Relaxed structures from a DFT study of InP (F-43m); in shear on (001) along [100]

They can include metastable forms, forms that only their symmetry keeps from distorting, and reference structures, such as a clean host or a free molecule. Many lattices were held, and may come from another functional.

The crystal (InP), relaxed in r2SCAN with its shear strain held at 1.4% and its other strains free:
{"group": "C2", "cell": {"a": 5.905, "b": 5.906, "c": 4.147, "beta": 134.58}, "sites": [["In", "2a", 0, 0.9988, 0], ["P", "2b", 0, 0.2512, 0.5]]}

The crystal (InP), relaxed in r2SCAN with its shear strain held at 3.5% and its other strains free:
{"group": "C2", "cell": {"a": 5.902, "b": 5.901, "c": 4.105, "beta": 133.93}, "sites": [["In", "2a", 0, 0.0029, 0], ["P", "2b", 0, 0.7471, 0.5]]}

The crystal (InP), relaxed in r2SCAN with its shear strain held at 7% and its other strains free:
{"group": "C2", "cell": {"a": 5.892, "b": 5.891, "c": 4.038, "beta": 132.72}, "sites": [["In", "2a", 0, 0.0057, 0], ["P", "2b", 0, 0.7443, 0.5]]}

The crystal (InP), relaxed in r2SCAN with its shear strain held at 10.5% and its other strains free:
{"group": "C2", "cell": {"a": 5.87, "b": 5.875, "c": 3.974, "beta": 131.34}, "sites": [["In", "2a", 0, 0.0086, 0], ["P", "2b", 0, 0.7414, 0.5]]}

The crystal (InP), relaxed in r2SCAN with its shear strain held at 14% and its other strains free:
{"group": "C2", "cell": {"a": 5.834, "b": 5.859, "c": 3.913, "beta": 129.78}, "sites": [["In", "2a", 0, 0.0113, 0], ["P", "2b", 0, 0.7387, 0.5]]}

The crystal (InP), relaxed in r2SCAN with its shear strain held at 17.5% and its other strains free:
{"group": "C2", "cell": {"a": 5.79, "b": 5.841, "c": 3.857, "beta": 128.07}, "sites": [["In", "2a", 0, 0.014, 0], ["P", "2b", 0, 0.736, 0.5]]}

The crystal (InP), relaxed in r2SCAN with its shear strain held at 21% and its other strains free:
{"group": "C2", "cell": {"a": 5.733, "b": 5.829, "c": 3.803, "beta": 126.2}, "sites": [["In", "2a", 0, 0.0164, 0], ["P", "2b", 0, 0.7336, 0.5]]}

The crystal (InP), relaxed in r2SCAN with its shear strain held at 24.5% and its other strains free:
{"group": "C2", "cell": {"a": 5.65, "b": 5.834, "c": 3.749, "beta": 124.09}, "sites": [["In", "2a", 0, 0.0189, 0], ["P", "2b", 0, 0.7311, 0.5]]}

The crystal (InP), relaxed in r2SCAN with its shear strain held at 28% and its other strains free:
{"group": "C2", "cell": {"a": 5.534, "b": 5.856, "c": 3.693, "beta": 121.69}, "sites": [["In", "2a", 0, 0.0216, 0], ["P", "2b", 0, 0.7284, 0.5]]}

The crystal (InP), relaxed in r2SCAN with its shear strain held at 31.5% and its other strains free:
{"group": "C2", "cell": {"a": 4.192, "b": 6.662, "c": 3.521, "beta": 109.34}, "sites": [["In", "2a", 0, 0.0228, 0], ["P", "2b", 0, 0.7272, 0.5]]}

The crystal (InP), relaxed in r2SCAN with its shear strain held at 29.75% and its other strains free:
{"group": "C2", "cell": {"a": 5.458, "b": 5.878, "c": 3.665, "beta": 120.32}, "sites": [["In", "2a", 0, 0.0229, 0], ["P", "2b", 0, 0.7271, 0.5]]}

The crystal (InP), relaxed in r2SCAN with its shear strain held at 30.63% and its other strains free:
{"group": "C2", "cell": {"a": 4.252, "b": 6.623, "c": 3.54, "beta": 110.18}, "sites": [["In", "2a", 0, 0.0216, 0], ["P", "2b", 0, 0.7284, 0.5]]}

The crystal (InP), relaxed in r2SCAN with its shear strain held at 29.75% and its other strains free:
{"group": "C2", "cell": {"a": 5.336, "b": 5.965, "c": 3.655, "beta": 119.31}, "sites": [["In", "2a", 0, 0.0216, 0], ["P", "2b", 0, 0.7284, 0.5]]}

The crystal (InP), relaxed in PBEsol with its shear strain held at 1.4% and its other strains free:
{"group": "C2", "cell": {"a": 5.878, "b": 5.879, "c": 4.128, "beta": 134.59}, "sites": [["In", "2a", 0, 0.9988, 0], ["P", "2b", 0, 0.2512, 0.5]]}

The crystal (InP), relaxed in PBEsol with its shear strain held at 3.5% and its other strains free:
{"group": "C2", "cell": {"a": 5.875, "b": 5.874, "c": 4.086, "beta": 133.92}, "sites": [["In", "2a", 0, 0.003, 0], ["P", "2b", 0, 0.747, 0.5]]}

The crystal (InP), relaxed in PBEsol with its shear strain held at 7% and its other strains free:
{"group": "C2", "cell": {"a": 5.862, "b": 5.865, "c": 4.018, "beta": 132.71}, "sites": [["In", "2a", 0, 0.0059, 0], ["P", "2b", 0, 0.7441, 0.5]]}

The crystal (InP), relaxed in PBEsol with its shear strain held at 10.5% and its other strains free:
{"group": "C2", "cell": {"a": 5.839, "b": 5.85, "c": 3.954, "beta": 131.33}, "sites": [["In", "2a", 0, 0.0089, 0], ["P", "2b", 0, 0.7411, 0.5]]}

The crystal (InP), relaxed in PBEsol with its shear strain held at 14% and its other strains free:
{"group": "C2", "cell": {"a": 5.802, "b": 5.836, "c": 3.891, "beta": 129.77}, "sites": [["In", "2a", 0, 0.0118, 0], ["P", "2b", 0, 0.7382, 0.5]]}

The crystal (InP), relaxed in PBEsol with its shear strain held at 17.5% and its other strains free:
{"group": "C2", "cell": {"a": 5.754, "b": 5.82, "c": 3.834, "beta": 128.04}, "sites": [["In", "2a", 0, 0.0145, 0], ["P", "2b", 0, 0.7355, 0.5]]}

The crystal (InP), relaxed in PBEsol with its shear strain held at 21% and its other strains free:
{"group": "C2", "cell": {"a": 5.692, "b": 5.812, "c": 3.776, "beta": 126.17}, "sites": [["In", "2a", 0, 0.0175, 0], ["P", "2b", 0, 0.7325, 0.5]]}

The crystal (InP), relaxed in PBEsol with its shear strain held at 24.5% and its other strains free:
{"group": "C2", "cell": {"a": 5.619, "b": 5.797, "c": 3.72, "beta": 124.17}, "sites": [["In", "2a", 0, 0.0208, 0], ["P", "2b", 0, 0.7292, 0.5]]}

The crystal (InP), relaxed in PBEsol with its shear strain held at 31.5% and its other strains free:
{"group": "C2", "cell": {"a": 5.484, "b": 5.773, "c": 3.596, "beta": 120.34}, "sites": [["In", "2a", 0, 0.0294, 0], ["P", "2b", 0, 0.7206, 0.5]]}

The crystal (InP), relaxed in PBEsol with its shear strain held at 35% and its other strains free:
{"group": "C2", "cell": {"a": 5.662, "b": 5.547, "c": 3.55, "beta": 120.51}, "sites": [["In", "2a", 0, 0.0391, 0], ["P", "2b", 0, 0.7109, 0.5]]}

The crystal (InP), relaxed in PBEsol with its shear strain held at 28% and its other strains free:
{"group": "C2", "cell": {"a": 5.569, "b": 5.773, "c": 3.661, "beta": 122.4}, "sites": [["In", "2a", 0, 0.0251, 0], ["P", "2b", 0, 0.7249, 0.5]]}

The crystal (InP), relaxed in RPBE with its shear strain held at 1.4% and its other strains free:
{"group": "C2", "cell": {"a": 6.016, "b": 6.017, "c": 4.225, "beta": 134.59}, "sites": [["In", "2a", 0, 0.999, 0], ["P", "2b", 0, 0.251, 0.5]]}

The crystal (InP), relaxed in RPBE with its shear strain held at 3.5% and its other strains free:
{"group": "C2", "cell": {"a": 6.014, "b": 6.016, "c": 4.181, "beta": 133.94}, "sites": [["In", "2a", 0, 0.0026, 0], ["P", "2b", 0, 0.7474, 0.5]]}

The crystal (InP), relaxed in RPBE with its shear strain held at 7% and its other strains free:
{"group": "C2", "cell": {"a": 6.001, "b": 6.006, "c": 4.113, "beta": 132.71}, "sites": [["In", "2a", 0, 0.0052, 0], ["P", "2b", 0, 0.7448, 0.5]]}

The crystal (InP), relaxed in RPBE with its shear strain held at 10.5% and its other strains free:
{"group": "C2", "cell": {"a": 5.978, "b": 5.999, "c": 4.047, "beta": 131.34}, "sites": [["In", "2a", 0, 0.0077, 0], ["P", "2b", 0, 0.7423, 0.5]]}

The crystal (InP), relaxed in RPBE with its shear strain held at 14% and its other strains free:
{"group": "C2", "cell": {"a": 5.951, "b": 5.981, "c": 3.988, "beta": 129.83}, "sites": [["In", "2a", 0, 0.0101, 0], ["P", "2b", 0, 0.7399, 0.5]]}

The crystal (InP), relaxed in RPBE with its shear strain held at 17.5% and its other strains free:
{"group": "C2", "cell": {"a": 5.913, "b": 5.968, "c": 3.931, "beta": 128.17}, "sites": [["In", "2a", 0, 0.0124, 0], ["P", "2b", 0, 0.7376, 0.5]]}

The crystal (InP), relaxed in RPBE with its shear strain held at 21% and its other strains free:
{"group": "C2", "cell": {"a": 5.857, "b": 5.955, "c": 3.881, "beta": 126.28}, "sites": [["In", "2a", 0, 0.0147, 0], ["P", "2b", 0, 0.7353, 0.5]]}

The crystal (InP), relaxed in RPBE with its shear strain held at 24.5% and its other strains free:
{"group": "C2", "cell": {"a": 5.776, "b": 5.967, "c": 3.828, "beta": 124.19}, "sites": [["In", "2a", 0, 0.0168, 0], ["P", "2b", 0, 0.7332, 0.5]]}

The crystal (InP), relaxed in RPBE with its shear strain held at 31.5% and its other strains free:
{"group": "C2", "cell": {"a": 5.126, "b": 6.292, "c": 3.678, "beta": 116.05}, "sites": [["In", "2a", 0, 0.0199, 0], ["P", "2b", 0, 0.7301, 0.5]]}

The crystal (InP), relaxed in RPBE with its shear strain held at 28% and its other strains free:
{"group": "C2", "cell": {"a": 5.624, "b": 6.021, "c": 3.771, "beta": 121.49}, "sites": [["In", "2a", 0, 0.0188, 0], ["P", "2b", 0, 0.7312, 0.5]]}
